Relaxed structures: Pa-3 CuS2(100) on P63/mmc Mg(0001)

4 cells of CuS2(100) on 15 of Mg(0001), with [001] along [7-5-20]; the film is strained by +0.2% and −3.6% in the plane and +2.5% along its normal. The learned potential PET-MAD placed the film on the substrate, for up to three pairs of terminations. DFT then relaxed up to 6 Å on each side of the interface, with the rest of the substrate held and the rest of the film rigid, and the same atoms of each slab alone.

The interface (32 Cu, 75 Mg and 64 S atoms), relaxed in r2SCAN+rVV10:
171
Lattice="-3.1418 10.8834 0 -10.9962 -2.7208 0 0 0 35.84" pbc="T T F"
Mg -9.425 -1.814 6.503
Mg -10.996 0.907 6.503
Mg -7.854 0.907 6.503
Mg -4.712 0.907 6.503
Mg -1.571 0.907 6.503
Mg -12.567 3.628 6.503
Mg -9.425 3.628 6.503
Mg -6.283 3.628 6.503
Mg -3.142 3.628 6.503
Mg -10.996 6.349 6.503
Mg -7.854 6.349 6.503
Mg -4.713 6.349 6.503
Mg -9.425 9.07 6.503
Mg -6.283 9.07 6.503
Mg -3.142 9.07 6.503
Mg -10.995 -0.908 9.119
Mg -7.853 -0.908 9.119
Mg -4.711 -0.908 9.119
Mg -9.424 1.813 9.119
Mg -6.282 1.813 9.119
Mg -3.14 1.813 9.119
Mg -10.995 4.534 9.119
Mg -7.853 4.534 9.119
Mg -4.711 4.534 9.119
Mg -1.57 4.534 9.119
Mg -12.566 7.255 9.119
Mg -9.424 7.255 9.119
Mg -6.282 7.255 9.119
Mg -3.14 7.255 9.119
Mg -4.711 9.975 9.119
Mg -9.425 -1.814 11.716
Mg -10.996 0.907 11.716
Mg -7.854 0.907 11.716
Mg -4.713 0.907 11.716
Mg -1.571 0.907 11.716
Mg -12.567 3.628 11.716
Mg -9.425 3.628 11.716
Mg -6.283 3.628 11.716
Mg -3.142 3.628 11.716
Mg -10.996 6.349 11.716
Mg -7.854 6.349 11.716
Mg -4.713 6.349 11.716
Mg -9.425 9.07 11.716
Mg -6.283 9.069 11.716
Mg -3.142 9.069 11.716
Mg -1.599 4.461 14.113
Mg -3.2 7.195 14.131
Mg -12.516 7.313 14.148
Mg -11.009 -0.975 14.213
Mg -11.073 4.574 14.245
Mg -9.393 7.293 14.172
Mg -7.9 -0.803 14.274
Mg -4.598 -0.846 14.322
Mg -6.251 7.319 14.274
Mg -6.265 1.81 14.376
Mg -9.42 1.871 14.358
Mg -7.896 4.535 14.363
Mg -4.786 4.519 14.405
Mg -4.66 9.966 14.391
Mg -3.1 1.781 14.459
Mg -11.149 0.816 16.531
Mg -1.897 5.883 16.537
Mg -9.401 9.259 16.545
Mg -7.867 6.553 16.648
Mg -2.658 8.784 16.556
Mg -9.489 -1.859 16.733
Mg -10.751 6.761 16.701
Mg -4.764 6.434 16.843
Mg -3.388 3.54 16.897
Mg -9.726 3.679 16.929
Mg -4.763 0.925 17.111
Mg -8.124 0.907 17.211
Mg -1.589 0.932 17.309
Mg -6.554 3.928 17.262
Mg -6.3 9.14 17.315
S -11.753 4.874 17.612
S -4.18 8.51 18.492
S -3.057 10.347 18.495
S -6.391 1.945 18.605
S -11.511 0.038 18.789
S -6.562 -1.253 18.922
S -9.459 -0.548 18.892
S -3.312 0.164 18.928
S -7.328 7.407 18.899
S -8.59 4.492 19.002
S -2.513 5.408 19.021
S -5.76 5.941 19.139
S -10.655 7.719 19.063
S -9.637 2.675 19.322
S -3.601 3.599 19.369
Cu -2.239 1.902 20.034
Cu -7.7 9.457 20.011
Cu -8.137 1.115 20.08
Cu -5.769 3.752 20.069
Cu -3.867 6.945 20.077
Cu -9.714 6.023 20.248
Cu -12.601 7.365 20.226
Cu -11.634 3.102 20.276
S -11.811 5.311 20.762
S -7.324 0.46 22.052
S -6.517 3.52 22.149
S -1.756 1.779 22.179
S -3.431 7.218 22.206
S -13.618 7.666 22.209
S -8.069 9.011 22.152
S -12.003 2.184 22.293
S -8.836 5.914 22.284
Cu -5.382 1.578 22.939
Cu -7.211 -1.767 22.95
Cu -1.758 -0.421 22.967
Cu -10.847 0.227 22.959
Cu -8.796 3.654 22.989
Cu -3.31 5.004 22.964
Cu -12.35 5.65 22.961
Cu -6.927 7.035 22.962
S -8.806 1.34 23.23
S -3.327 2.707 23.19
S -5.667 5.044 23.24
S -9.592 -1.73 23.291
S -4.122 -0.377 23.316
S -4.936 8.151 23.265
S -10.287 6.82 23.442
S -11.153 3.595 23.509
S -6.846 -1.081 25.197
S -1.348 0.279 25.197
S -11.511 0.661 25.2
S -6.013 2.021 25.2
S -8.417 4.36 25.197
S -2.919 5.721 25.197
S -13.082 6.102 25.2
S -7.584 7.463 25.2
Cu -8.019 0.921 25.83
Cu -2.521 2.281 25.83
Cu -11.597 2.95 25.818
Cu -6.099 4.311 25.818
Cu -9.59 6.362 25.83
Cu -4.092 7.723 25.83
Cu -13.168 8.392 25.818
Cu -7.67 9.753 25.818
S -10.056 -0.189 26.34
S -4.558 1.171 26.34
S -9.245 2.913 26.334
S -3.747 4.273 26.334
S -11.627 5.253 26.34
S -6.129 6.613 26.34
S -10.816 8.354 26.334
S -5.318 9.715 26.334
S -12.011 2.296 28.244
S -6.513 3.657 28.244
S -13.581 7.738 28.244
S -8.083 9.099 28.244
S -7.325 0.561 28.287
S -1.827 1.922 28.287
S -8.896 6.003 28.287
S -3.398 7.364 28.287
Cu -7.368 -1.777 28.552
Cu -1.87 -0.417 28.552
Cu -10.715 0.304 28.557
Cu -5.217 1.665 28.557
Cu -8.939 3.665 28.552
Cu -3.441 5.025 28.552
Cu -12.286 5.746 28.557
Cu -6.788 7.106 28.557
S -9.613 -1.662 29.34
S -4.115 -0.301 29.34
S -11.184 3.78 29.34
S -5.686 5.14 29.34
S -8.816 1.458 29.37
S -3.317 2.818 29.37
S -10.386 6.9 29.37
S -4.888 8.26 29.37

The strained slab of Pa-3 CuS2(100) alone (32 Cu and 64 S atoms), relaxed in r2SCAN+rVV10:
96
Lattice="-3.1418 10.8834 0 -10.9962 -2.7208 0 0 0 24" pbc="T T F"
S -6.849 -0.94 7.006
S -1.351 0.42 7.006
S -11.585 0.81 6.974
S -6.087 2.17 6.975
S -8.42 4.501 7.006
S -2.921 5.862 7.006
S -13.156 6.252 6.974
S -7.658 7.612 6.975
Cu -10.106 -2.42 7.758
Cu -4.608 -1.06 7.758
Cu -7.975 1.025 7.753
Cu -2.477 2.386 7.753
Cu -11.677 3.021 7.758
Cu -6.179 4.382 7.759
Cu -9.546 6.467 7.753
Cu -4.048 7.827 7.753
S -10.077 -0.081 8.058
S -4.578 1.279 8.058
S -9.263 3.021 8.11
S -3.765 4.382 8.11
S -11.647 5.36 8.058
S -6.149 6.721 8.058
S -10.834 8.463 8.11
S -5.336 9.823 8.11
S -7.313 0.539 9.99
S -1.815 1.9 9.991
S -11.998 2.277 10.001
S -6.5 3.638 10.001
S -8.884 5.981 9.991
S -3.386 7.342 9.991
S -13.569 7.719 10.001
S -8.071 9.079 10.001
Cu -7.269 -1.766 10.538
Cu -1.771 -0.405 10.539
Cu -10.778 0.281 10.533
Cu -5.279 1.641 10.533
Cu -8.84 3.676 10.539
Cu -3.342 5.037 10.539
Cu -12.348 5.723 10.533
Cu -6.85 7.083 10.532
S -9.596 -1.726 11.145
S -4.098 -0.366 11.145
S -8.761 1.376 11.143
S -3.263 2.736 11.143
S -11.167 3.715 11.145
S -5.669 5.076 11.145
S -10.332 6.818 11.143
S -4.834 8.178 11.143
S -6.846 -1.041 12.874
S -1.348 0.319 12.874
S -11.511 0.701 12.877
S -6.013 2.061 12.877
S -8.417 4.4 12.874
S -2.919 5.761 12.874
S -13.082 6.142 12.877
S -7.584 7.503 12.877
Cu -10.026 -2.451 13.495
Cu -4.528 -1.091 13.495
Cu -8.019 0.961 13.507
Cu -2.52 2.321 13.507
Cu -11.597 2.99 13.495
Cu -6.099 4.351 13.495
Cu -9.589 6.402 13.507
Cu -4.091 7.763 13.507
S -10.056 -0.149 14.017
S -4.558 1.211 14.017
S -9.245 2.953 14.011
S -3.747 4.313 14.011
S -11.627 5.293 14.017
S -6.129 6.653 14.017
S -10.816 8.395 14.011
S -5.318 9.755 14.011
S -12.01 2.336 15.921
S -6.512 3.697 15.921
S -13.581 7.778 15.921
S -8.083 9.139 15.921
S -7.325 0.601 15.964
S -1.827 1.962 15.964
S -8.896 6.043 15.964
S -3.398 7.404 15.964
Cu -7.368 -1.737 16.229
Cu -1.87 -0.377 16.229
Cu -10.715 0.344 16.233
Cu -5.217 1.705 16.233
Cu -8.939 3.705 16.229
Cu -3.441 5.065 16.229
Cu -12.285 5.786 16.233
Cu -6.787 7.146 16.233
S -9.613 -1.622 17.017
S -4.115 -0.261 17.017
S -8.815 1.498 17.047
S -3.317 2.858 17.047
S -11.184 3.82 17.017
S -5.686 5.18 17.017
S -10.386 6.94 17.047
S -4.888 8.3 17.047
